Relaxed structures from a DFT study of these cases:
- an O vacancy with 2 N in place of 2 O beside it near the interface of amorphous Al2O3 on amorphous InGaZnO4
- an O vacancy near the interface of amorphous Al2O3 on amorphous InGaZnO4

They can include metastable forms and reference structures, such as a clean host or a free molecule. Learned potentials proposed many of the starting structures, and made any amorphous part.

A periodic cell (Al52Ga20In20N2O155Zn20), relaxed in r2SCAN:
269
Lattice="11 0 0 0 11 0 0 0 25.6374" pbc="T T T"
O 7.598 9.478 0.243
Ga 8.293 3.735 0.328
O 0.29 9.91 0.26
In 2.582 3.935 0.499
Zn 6.903 0.239 0.636
Zn 3.607 0.506 0.69
O 5.724 7.171 0.654
Ga 5.705 5.288 1.099
O 8.982 5.31 1.093
In 3.595 7.501 1.085
O 1.401 7.7 1.128
In 9.426 9.081 1.104
O 5.886 3.222 1.185
In 10.96 6.13 1.163
O 3.848 5.377 1.319
O 3.099 2.185 1.617
O 9.068 2.642 1.627
O 3.363 9.753 1.57
Zn 10.967 2.87 1.653
O 0.415 0.957 1.771
Zn 1.493 9.618 1.849
O 5.701 0.276 2.215
O 0.931 4.442 2.163
Ga 5.81 2.067 2.562
O 9.663 7.5 2.555
O 8.848 10.527 2.588
O 6.418 5.535 2.89
Zn 8.47 5.752 2.96
O 4.371 7.68 3.093
Ga 10.422 0.285 3.156
Ga 2.869 1.988 3.411
In 4.375 9.866 3.434
Zn 8.832 2.802 3.54
O 0.437 9.683 3.504
O 1.099 6.685 3.674
O 7.158 1.953 3.819
O 4.615 2.648 3.879
Ga 1.359 4.835 3.942
Zn 5.029 4.657 4.022
Ga 10.775 7.93 3.981
O 2.958 0.307 4.095
Zn 2.92 7.087 4.237
O 1.653 2.956 4.342
O 9.302 4.49 4.276
In 6.095 7.305 4.32
In 7.543 10.888 4.319
O 6.14 9.379 4.402
O 3.221 5.155 4.549
O 10.078 1.423 4.55
Zn 1.681 10.133 4.987
O 7.966 6.881 5.084
O 3.03 8.782 5.12
Ga 5.687 2.333 5.512
Zn 0.046 2.887 5.609
O 6.19 4.124 5.553
O 0.801 4.838 5.822
O 10.707 8.057 5.781
O 8.84 10.091 5.768
O 6.6 0.853 6.023
In 8.249 4.94 6.001
O 5.127 6.748 6.151
In 2.734 3.964 6.311
O 4.061 2.236 6.522
Zn 0.291 6.436 6.727
In 8.733 8.187 6.708
O 0.937 10.669 6.697
In 9.875 0.501 6.878
In 3.912 8.2 6.925
Zn 2.659 0.866 7.029
O 1.398 2.497 7.141
O 9.62 2.636 7.062
O 4.205 10.31 7.274
O 9.435 6.195 7.422
Zn 5.597 5.331 7.464
O 1.801 7.538 7.576
In 6.379 10.763 7.75
Ga 0.838 9.138 7.775
O 7.371 4.463 7.853
O 7.03 8.737 7.894
O 3.914 4.433 7.972
O 8.356 0.399 8.395
O 10.132 8.878 8.441
Ga 4.288 2.66 8.481
O 5.961 1.867 8.607
In 7.973 2.565 8.566
In 0.127 3.056 8.749
O 3.231 1.115 9.018
O 4.178 8.238 9.049
O 10.867 0.977 9.136
Zn 8.552 5.485 9.079
Ga 3.797 10.145 9.113
O 1.916 9.685 9.264
O 5.857 5.985 9.431
Zn 2.243 7.506 9.565
O 9.368 3.781 9.716
In 6.268 8.017 9.694
Zn 1.53 0.485 9.927
O 5.531 10.375 9.895
O 1.55 3.854 10.01
Ga 9.966 7.943 10.056
O 0.432 6.906 10.347
O 8.33 7.031 10.298
In 9.345 0.221 10.353
O 4.432 3.313 10.394
Zn 5.889 1.441 10.53
Ga 4.664 5.174 10.539
O 7.827 1.677 10.657
O 3.118 6.301 10.79
Ga 2.75 2.962 11.157
O 9.781 9.386 11.228
O 2.06 1.326 11.557
In 1.021 5.283 11.56
O 3.237 9.184 11.742
In 8.889 2.926 11.944
Zn 4.853 10.224 11.858
Ga 4.119 7.413 12.01
O 5.796 8.423 12.011
O 5.137 1.05 12.236
Zn 7.904 6.342 12.194
O 10.125 0.941 12.262
O 10.701 3.765 12.325
O 5.173 5.774 12.263
O 2.595 4.104 12.567
O 7.762 4.566 12.648
Ga 0.833 1.212 12.913
Ga 9.845 9.112 13.065
O 8.326 7.981 13.18
Ga 2.243 9.136 13.295
O 0.526 8.318 13.395
Zn 3.81 5.129 13.542
Ga 6.272 1.241 13.62
O 3.154 7.286 13.561
O 0.561 5.646 13.652
Ga 6.665 8.551 13.743
N 7.825 2.199 13.804
O 1.52 10.785 13.858
Al 0.005 4.03 14.089
O 6.488 10.335 14.179
O 0.726 2.388 14.308
Al 7.688 4.05 14.418
Al 0.67 7.034 14.635
O 9.583 10.089 14.596
In 9.29 1.17 14.942
O 7.592 5.891 14.876
O 9.433 3.886 14.974
O 3.105 9.268 15.049
O 5.717 7.724 15.181
O 5.345 1.35 15.304
O 4.147 5.771 15.387
Al 3.614 7.567 15.372
O 10.264 7.365 15.623
Al 1.975 10.505 15.604
O 3.125 3.446 15.7
Al 5.927 5.858 15.662
O 1.961 6.791 15.782
N 6.197 4.024 15.94
Al 6.267 10.953 15.861
Al 1.426 2.541 16.017
O 0.725 4.267 16.015
Al 8.726 6.598 16.024
Al 2.469 5.067 16.114
Al 9.855 9.093 16.081
O 2.323 1.065 16.242
Al 4.75 2.806 16.187
O 7.917 0.291 16.395
O 8.211 8.329 16.37
O 0.509 9.765 16.367
O 10.588 1.908 16.574
Al 9.872 3.623 16.74
O 5.531 9.747 16.848
Al 6.543 8.249 16.956
O 8.959 5.221 17.166
O 6.595 6.423 17.317
O 3.925 7.712 17.295
O 8.188 2.841 17.378
Al 7.296 4.36 17.45
O 2.774 10.252 17.666
O 4.437 2.113 17.82
Al 7.963 1.204 17.899
O 2.551 5.226 17.872
Al 4.184 9.334 17.89
O 1.613 2.63 18.036
Al 2.756 1.169 18.061
Al 1.028 9.659 18.071
Al 2.721 6.905 18.345
O 10.406 3.58 18.523
O 10.2 9.146 18.524
O 6.502 0.55 18.642
Al 10.949 1.819 18.636
O 1.401 8.025 18.568
Al 1.19 4.337 18.683
O 6.75 8.503 18.733
O 0.895 0.24 18.852
O 9.377 0.871 18.862
O 0.154 5.811 18.872
Al 7.199 6.774 19.128
O 7.417 4.803 19.216
Al 9.472 5.106 19.186
O 8.949 6.875 19.312
Al 10.711 7.496 19.261
Al 5.187 1.596 19.411
O 4.563 9.38 19.654
Al 9.512 10.318 19.675
O 3.453 0.973 19.771
Al 6.397 9.981 19.811
O 3.463 6.771 19.948
O 0.497 1.955 20.447
O 6.05 2.843 20.436
O 1.889 4.281 20.373
O 5.959 6.424 20.365
O 8.015 10.178 20.511
Al 0.971 0.233 20.734
Al 6.173 4.657 20.772
Al 4.851 7.795 20.763
O 5.599 0.406 20.868
O 9.768 4.76 20.917
O 2.124 9.843 20.863
Al 3.803 10.588 20.907
O 0.135 7.531 20.989
Al 2.965 5.515 21.08
O 10.47 10.369 21.107
Al 1.312 3.031 21.503
O 6.2 8.822 21.475
O 4.391 4.591 21.622
Al 6.625 1.695 21.817
Al 0.057 5.832 21.801
Al 1.694 8.22 21.783
O 3.611 8.224 22.029
Al 7.612 9.634 22.146
O 8.301 2.355 22.25
O 1.818 6.301 22.166
O 7.218 4.874 22.285
Al 8.909 4.215 22.387
O 2.708 2.481 22.512
O 1.002 0.513 22.551
O 0.395 3.98 22.639
O 3.885 10.971 22.732
Al 4.163 3.4 22.918
Al 10.623 10.263 22.9
O 7.004 0.12 23.004
O 9.074 9.092 23.004
O 5.642 2.451 23.111
O 9.791 5.97 23.078
Al 2.483 0.871 23.325
O 0.79 8.887 23.287
O 5.045 6.432 23.596
Al 4.16 7.897 23.65
Al 6.601 5.756 23.71
Al 5.361 10.826 23.716
Al 9.285 7.478 23.78
Al 8.726 1.736 23.878
O 10.01 0.535 24.206
O 9.32 3.553 24.221
O 7.59 7.169 24.201
Al 0.105 3.926 24.346
O 5.375 9.126 24.257
O 4.075 3.494 24.685
O 2.841 8.034 24.771
O 2.172 0.524 24.983
Al 5.732 2.667 25.012
Al 1.059 8.394 25.023
O 6.701 4.598 25.092
O 5.198 0.832 25.173
O 7.512 1.951 25.176
O 1.009 5.144 25.209
O 10.276 7.671 25.241
Al 6.576 8.224 25.216
O 0.593 2.567 25.358
Al 0.467 0.737 25.532

A periodic cell (Al52Ga20In20N2O155Zn20, charge +3, net moment 1 μB), relaxed in r2SCAN:
269
Lattice="11 0 0 0 11 0 0 0 25.6374" pbc="T T T"
O 0.236 9.92 0.239
Ga 8.318 3.691 0.313
O 7.557 9.495 0.259
O 5.539 7.184 0.39
In 2.554 3.94 0.521
Zn 3.543 0.536 0.668
Zn 6.913 0.245 0.759
Ga 5.666 5.336 1.018
O 8.893 5.315 1.027
In 3.512 7.516 1.118
O 1.355 7.73 1.133
In 9.393 9.094 1.066
O 5.917 3.29 1.188
In 10.901 6.139 1.15
O 3.818 5.383 1.341
O 9.122 2.645 1.634
O 3.112 2.187 1.677
Zn 0.021 2.881 1.693
O 3.273 9.886 1.698
O 0.416 0.948 1.755
Zn 1.401 9.667 1.848
O 0.903 4.508 2.177
O 5.766 0.314 2.412
O 8.711 10.636 2.434
O 9.592 7.52 2.513
Ga 5.732 2.157 2.561
O 6.352 5.678 2.796
Zn 8.379 5.812 2.885
Ga 10.289 0.333 3.054
O 4.283 7.743 3.092
Ga 2.829 2.044 3.472
Zn 8.821 2.925 3.513
O 0.295 9.731 3.478
In 4.183 9.93 3.578
O 1.005 6.739 3.724
O 7.11 2.154 3.808
O 4.566 2.75 3.888
Zn 4.954 4.766 3.903
Ga 1.295 4.902 3.977
Ga 10.651 7.966 3.97
In 7.305 10.955 4.122
O 9.313 4.622 4.221
Zn 2.832 7.141 4.245
O 1.562 3.035 4.29
In 5.997 7.386 4.327
O 2.862 0.467 4.444
O 10.046 1.49 4.459
O 3.175 5.222 4.559
O 5.928 9.458 4.567
O 7.895 6.984 5.005
Zn 1.426 10.121 5.045
O 2.873 8.858 5.114
Ga 5.802 2.527 5.445
O 8.692 10.053 5.436
O 6.179 4.35 5.465
Zn 0.146 2.92 5.628
O 10.628 8.155 5.773
O 0.839 4.913 5.93
In 8.248 5.079 5.927
O 6.689 1.012 5.967
O 5.031 6.868 6.164
In 9.684 0.55 6.412
In 2.808 4.122 6.394
O 4.23 2.425 6.543
Zn 2.883 0.961 6.593
In 8.63 8.274 6.594
Zn 0.266 6.557 6.733
O 0.676 10.741 6.715
In 3.803 8.32 6.915
O 9.778 2.611 7.02
O 1.58 2.465 7.069
O 4.148 10.472 7.208
Zn 5.631 5.423 7.39
O 9.37 6.357 7.375
O 1.701 7.717 7.63
In 6.347 10.883 7.639
O 7.413 4.475 7.769
O 7.032 8.889 7.836
Ga 0.747 9.315 7.891
O 8.431 0.453 8.137
O 3.998 4.533 8.062
In 8.088 2.594 8.437
Ga 4.384 2.717 8.506
O 6.078 1.905 8.618
In 0.302 3.012 8.667
O 10.084 9.087 8.714
Zn 8.536 5.57 9.007
O 4.135 8.413 9.007
Ga 3.79 10.356 9.068
O 3.314 1.252 9.178
O 5.94 6.126 9.337
O 1.91 9.862 9.288
O 9.495 3.856 9.519
Zn 2.281 7.678 9.612
In 6.238 8.172 9.616
O 5.577 10.441 9.84
O 10.814 1.308 9.853
O 1.731 3.846 9.927
In 9.307 10.888 9.958
Zn 1.564 0.576 10.077
Ga 10.001 7.936 10.236
O 8.341 7.074 10.277
O 4.601 3.373 10.396
Ga 4.75 5.237 10.41
O 0.529 6.968 10.397
Zn 6.078 1.481 10.541
O 8.041 1.508 10.619
O 3.257 6.387 10.751
Ga 2.897 2.917 11.115
In 9.42 2.819 11.433
O 9.807 9.432 11.391
In 1.25 5.309 11.483
O 2.167 1.34 11.723
O 3.235 9.218 11.785
Zn 4.837 10.294 11.793
Zn 7.571 6.258 11.984
Ga 4.208 7.492 11.985
O 5.827 8.526 11.961
O 5.456 5.852 12.146
O 5.19 1.102 12.192
O 0.101 3.599 12.178
O 8.248 4.426 12.25
O 2.813 4.163 12.462
O 10.04 1.165 13.005
Ga 0.945 1.274 13.08
O 8.293 7.837 13.194
Ga 9.815 8.973 13.205
Ga 2.252 9.156 13.343
O 0.571 8.278 13.435
Zn 3.972 5.182 13.456
O 3.288 7.22 13.53
O 0.608 5.6 13.587
Ga 6.689 8.582 13.707
Ga 5.92 1.366 13.793
Al 0.179 3.948 13.919
Al 8.069 4.159 13.944
O 1.521 10.774 13.989
O 6.555 10.392 14.129
N 6.639 3.058 14.341
O 1.1 2.535 14.375
Al 0.728 6.96 14.628
O 7.612 5.691 14.69
O 9.575 3.692 14.759
O 9.536 9.832 14.812
In 9.57 0.909 15.034
O 3.18 9.224 15.05
O 5.769 7.58 15.091
N 5.835 3.667 15.274
Al 3.702 7.515 15.348
O 5.09 1.052 15.448
Al 5.941 5.644 15.422
O 4.171 5.677 15.366
O 10.306 7.209 15.627
Al 2.058 10.439 15.721
Al 8.723 6.488 15.849
O 2.039 6.772 15.751
O 3.094 3.426 15.921
Al 6.318 10.825 15.85
Al 1.48 2.569 16.127
O 0.753 4.334 16.159
Al 2.539 5.092 16.183
O 7.885 0.516 16.282
Al 4.571 2.543 16.285
Al 9.931 8.872 16.314
O 2.263 1.034 16.383
O 8.19 8.075 16.444
O 0.597 9.625 16.417
O 10.602 1.957 16.546
Al 10.088 3.759 16.626
O 5.677 9.557 16.812
O 8.909 5.099 16.947
Al 6.482 7.935 16.985
O 6.46 5.992 17.117
O 4.075 7.661 17.329
O 7.183 2.838 17.515
Al 7.357 4.509 17.673
O 2.823 10.163 17.67
Al 7.752 1.258 17.905
Al 4.301 9.326 17.884
O 4.308 2.003 17.956
O 2.734 5.269 17.95
O 1.517 2.664 18.137
Al 1.119 9.565 18.129
Al 2.656 1.082 18.209
O 9.977 3.433 18.442
O 10.234 9.03 18.438
Al 2.966 6.913 18.518
O 6.4 0.367 18.621
Al 10.821 1.836 18.638
O 1.495 7.895 18.609
O 9.27 0.809 18.729
O 6.755 8.243 18.747
O 0.88 0.237 18.797
Al 1.462 4.348 18.766
O 0.206 5.59 18.88
Al 10.844 7.337 19.266
O 7.586 4.865 19.383
Al 9.552 4.948 19.356
O 9.118 6.779 19.386
Al 5.136 1.456 19.489
Al 7.39 6.782 19.505
O 4.591 9.388 19.626
Al 9.489 10.259 19.573
Al 6.358 9.849 19.823
O 3.383 0.848 19.916
O 3.589 6.71 20.17
O 0.42 1.958 20.439
O 6.037 2.788 20.447
O 8.018 10.036 20.43
O 1.992 4.24 20.468
O 6.053 6.308 20.531
Al 0.942 0.222 20.689
O 1.986 9.746 20.752
O 5.682 0.343 20.932
Al 6.185 4.548 20.869
O 9.864 4.648 21.048
O 0.2 7.401 20.998
Al 3.721 10.333 20.975
O 10.419 10.369 21.033
Al 4.978 7.535 21.246
Al 3.019 5.452 21.262
Al 1.285 2.981 21.532
O 6.274 8.758 21.501
Al 6.657 1.658 21.784
O 4.442 4.494 21.765
Al 1.674 8.202 21.785
Al 0.127 5.775 21.941
O 3.594 8.512 22.024
Al 7.656 9.65 22.128
O 8.281 2.366 22.243
O 1.9 6.334 22.291
O 7.21 4.829 22.354
O 0.985 0.462 22.496
O 2.668 2.406 22.521
Al 8.889 4.19 22.479
O 0.539 4.021 22.713
Al 10.607 10.242 22.849
O 3.879 10.971 22.761
O 7.156 0.158 23.05
Al 4.139 3.231 22.952
O 9.094 9.072 22.983
O 5.588 2.218 23.148
O 9.78 5.956 23.121
O 5.071 6.765 23.071
Al 2.445 0.807 23.309
O 0.775 8.877 23.272
Al 6.494 5.846 23.635
Al 5.405 0.045 23.706
Al 4.125 8.168 23.67
Al 8.633 1.62 23.835
Al 9.25 7.467 23.786
O 10.005 0.528 24.172
O 9.339 3.529 24.217
O 7.528 7.212 24.165
O 5.394 9.298 24.234
Al 0.111 3.917 24.383
O 4.05 3.446 24.699
O 2.829 8.121 24.803
O 2.128 0.491 24.969
O 6.52 4.663 24.994
Al 1.019 8.417 25.02
Al 5.728 2.704 25.063
O 7.508 2.011 25.188
O 0.99 5.163 25.235
O 10.243 7.673 25.239
Al 6.539 8.312 25.162
O 5.228 0.861 25.304
O 0.626 2.572 25.386
Al 0.427 0.744 25.511

A periodic cell (Al52Ga20In20N2O155Zn20, charge +3, net moment 1 μB), relaxed in r2SCAN:
269
Lattice="11 0 0 0 11 0 0 0 25.6374" pbc="T T T"
O 7.572 9.494 0.225
O 0.271 9.923 0.247
Ga 8.29 3.769 0.319
In 2.579 3.956 0.512
O 5.671 7.193 0.616
Zn 6.958 0.267 0.701
Zn 3.548 0.542 0.678
Ga 5.691 5.316 1.071
O 8.961 5.35 1.083
In 3.565 7.523 1.093
O 1.388 7.729 1.143
In 9.406 9.098 1.056
O 5.865 3.248 1.172
In 10.946 6.153 1.168
O 3.839 5.39 1.35
O 9.089 2.679 1.608
Zn 10.992 2.908 1.644
O 3.324 9.837 1.627
O 0.413 0.982 1.747
O 3.095 2.201 1.656
Zn 1.447 9.649 1.854
O 0.927 4.492 2.192
O 5.815 0.3 2.371
O 9.631 7.561 2.543
O 8.77 10.627 2.455
Ga 5.764 2.137 2.565
O 6.387 5.599 2.86
Zn 8.433 5.841 2.929
Ga 10.346 0.329 3.073
O 4.28 7.73 3.109
Ga 2.832 2.035 3.45
Zn 8.826 2.914 3.495
O 0.374 9.753 3.511
In 4.246 9.912 3.516
O 1.023 6.741 3.745
O 7.13 2.132 3.821
O 4.578 2.722 3.89
Zn 4.957 4.733 3.933
Ga 1.331 4.901 3.98
Ga 10.704 8.008 3.989
In 7.343 10.945 4.111
O 2.902 0.401 4.253
O 9.34 4.582 4.253
Zn 2.84 7.163 4.276
In 6.008 7.357 4.303
O 1.638 3.041 4.373
O 10.089 1.493 4.48
O 5.984 9.429 4.527
O 3.197 5.237 4.59
O 7.912 6.949 4.996
Zn 1.558 10.202 5.05
O 2.929 8.859 5.17
Ga 5.741 2.472 5.467
O 6.146 4.293 5.52
O 8.721 10.067 5.467
Zn 0.117 2.969 5.633
O 10.647 8.174 5.802
O 0.84 4.916 5.928
In 8.235 5.04 5.926
O 6.645 0.968 5.958
O 5.098 6.875 6.186
In 9.741 0.552 6.433
In 2.8 4.074 6.378
O 4.167 2.365 6.581
In 8.631 8.262 6.575
Zn 0.264 6.553 6.716
O 0.79 10.765 6.764
Zn 2.773 0.942 7.016
O 9.761 2.616 7.047
In 3.865 8.313 6.951
O 1.52 2.518 7.157
O 4.181 10.42 7.342
Zn 5.636 5.385 7.366
O 9.368 6.347 7.371
O 1.727 7.686 7.646
In 6.341 10.865 7.642
O 7.424 4.442 7.774
O 7.062 8.891 7.873
Ga 0.794 9.294 7.904
O 8.436 0.443 8.135
O 3.991 4.526 8.078
In 8.079 2.571 8.457
Ga 4.378 2.713 8.531
O 6.06 1.889 8.635
In 0.25 3.055 8.723
O 10.12 9.084 8.713
Zn 8.528 5.553 8.981
O 3.276 1.203 9.102
O 4.185 8.345 9.079
Ga 3.84 10.258 9.231
O 5.969 6.083 9.326
O 1.936 9.805 9.358
O 9.451 3.854 9.599
Zn 2.261 7.567 9.575
In 6.294 8.133 9.638
O 10.838 1.296 9.85
O 1.65 3.914 10.01
O 5.588 10.445 10
In 9.328 10.888 9.952
Zn 1.584 0.568 10.061
Ga 9.997 7.923 10.216
Ga 4.704 5.235 10.332
O 8.347 7.04 10.269
O 4.513 3.376 10.411
O 0.505 6.939 10.429
Zn 6.092 1.388 10.53
O 8.043 1.496 10.606
O 3.24 6.381 10.777
Ga 2.827 3.002 11.168
O 9.781 9.409 11.372
In 9.355 2.81 11.511
In 1.132 5.303 11.589
O 2.17 1.378 11.705
Zn 7.498 6.17 11.875
Ga 4.235 7.533 11.916
O 5.951 8.369 11.896
O 3.424 9.324 11.861
O 5.455 5.784 12.091
O 5.244 1.258 12.245
Zn 5.136 10.296 12.15
O 0.028 3.575 12.301
O 8.077 4.337 12.363
O 2.745 4.183 12.584
O 10.005 1.084 12.905
Ga 0.9 1.266 13.007
O 8.389 7.724 13.198
Ga 9.837 8.958 13.172
Ga 2.297 9.18 13.312
Zn 4.03 5.247 13.406
O 0.612 8.282 13.406
O 3.379 7.234 13.505
O 0.399 5.606 13.632
Ga 6.773 8.414 13.677
Ga 5.546 2.064 13.751
O 6.33 10.165 13.941
O 1.545 10.787 13.934
Al 0.104 3.926 14.086
Al 7.979 4.263 14.073
O 0.953 2.409 14.402
N 6.353 3.512 14.639
Al 0.675 6.982 14.616
O 9.413 3.532 14.803
O 9.554 9.856 14.755
In 9.569 0.94 14.948
O 7.631 5.77 14.899
O 3.158 9.217 15.047
O 5.805 7.615 15.173
O 5.04 1.197 15.298
Al 3.683 7.51 15.332
O 4.223 5.661 15.365
Al 5.952 5.817 15.63
Al 6.187 10.848 15.557
O 2.035 6.721 15.655
O 10.35 7.289 15.711
Al 2.066 10.475 15.666
O 3.037 3.417 15.775
N 5.945 3.743 15.941
O 0.626 4.246 16.028
Al 8.793 6.559 16.018
O 7.763 0.491 16.085
Al 1.415 2.506 16.127
Al 2.45 5.044 16.106
O 2.397 1.052 16.337
Al 9.951 8.972 16.301
Al 4.407 2.518 16.352
O 8.238 8.206 16.434
O 0.596 9.735 16.392
O 10.6 1.844 16.578
Al 9.844 3.546 16.702
O 5.597 9.701 16.742
Al 6.55 8.171 16.922
O 8.972 5.135 17.049
O 8.069 2.834 17.285
O 6.574 6.196 17.298
O 3.974 7.66 17.266
Al 7.339 4.409 17.508
O 2.827 10.18 17.685
Al 7.853 1.159 17.759
O 2.529 5.212 17.857
Al 4.274 9.296 17.857
O 4.333 2.025 17.993
O 1.566 2.603 18.069
Al 1.108 9.598 18.093
Al 2.662 1.066 18.221
Al 2.781 6.87 18.367
O 10.19 9.084 18.4
O 10.313 3.506 18.508
O 1.403 7.937 18.538
O 6.465 0.477 18.606
O 9.314 0.767 18.685
Al 10.882 1.777 18.652
Al 1.182 4.302 18.697
O 6.697 8.388 18.688
O 0.918 0.218 18.816
O 0.124 5.728 18.858
O 7.492 4.75 19.25
Al 7.212 6.712 19.181
Al 10.722 7.414 19.24
Al 9.473 5.025 19.253
O 8.958 6.82 19.269
Al 5.157 1.49 19.512
O 4.57 9.316 19.635
Al 9.483 10.263 19.604
Al 6.381 9.912 19.809
O 3.382 0.869 19.906
O 3.481 6.715 19.972
O 0.447 1.917 20.436
O 1.878 4.242 20.375
O 5.954 6.334 20.363
O 6.04 2.782 20.46
O 8.011 10.099 20.465
Al 0.976 0.196 20.72
Al 6.134 4.584 20.838
Al 4.866 7.724 20.787
O 2.06 9.75 20.803
O 5.611 0.322 20.878
O 9.776 4.712 20.96
O 0.118 7.473 20.965
O 10.453 10.344 21.032
Al 3.765 10.423 20.975
Al 2.957 5.464 21.104
O 6.231 8.743 21.438
Al 1.282 2.99 21.506
O 4.377 4.528 21.64
Al 6.631 1.639 21.848
Al 0.062 5.795 21.841
Al 1.66 8.184 21.773
O 3.621 8.303 21.998
Al 7.604 9.603 22.133
O 1.832 6.304 22.169
O 8.287 2.34 22.267
O 7.195 4.849 22.308
Al 8.882 4.201 22.423
O 0.998 0.463 22.513
O 2.678 2.447 22.511
O 0.437 3.994 22.652
O 3.874 10.942 22.759
Al 4.137 3.34 22.938
Al 10.602 10.24 22.861
O 6.997 0.088 22.997
O 9.075 9.08 22.979
O 5.61 2.374 23.131
O 9.779 5.956 23.091
Al 2.464 0.842 23.312
O 0.77 8.866 23.265
O 5.024 6.465 23.496
Al 4.142 7.933 23.637
Al 6.57 5.778 23.703
Al 9.273 7.471 23.78
Al 5.358 10.849 23.755
Al 8.732 1.74 23.895
O 10.016 0.536 24.18
O 9.325 3.557 24.219
O 7.569 7.185 24.188
O 5.364 9.139 24.24
Al 0.112 3.945 24.354
O 4.064 3.479 24.696
O 2.828 8.058 24.77
O 2.145 0.523 24.968
Al 5.722 2.654 25.03
Al 1.044 8.407 25.017
O 6.684 4.626 25.086
O 5.205 0.82 25.248
O 7.51 1.964 25.184
O 1.006 5.164 25.225
O 10.27 7.676 25.233
Al 6.556 8.245 25.203
O 0.599 2.582 25.353
Al 0.446 0.75 25.514
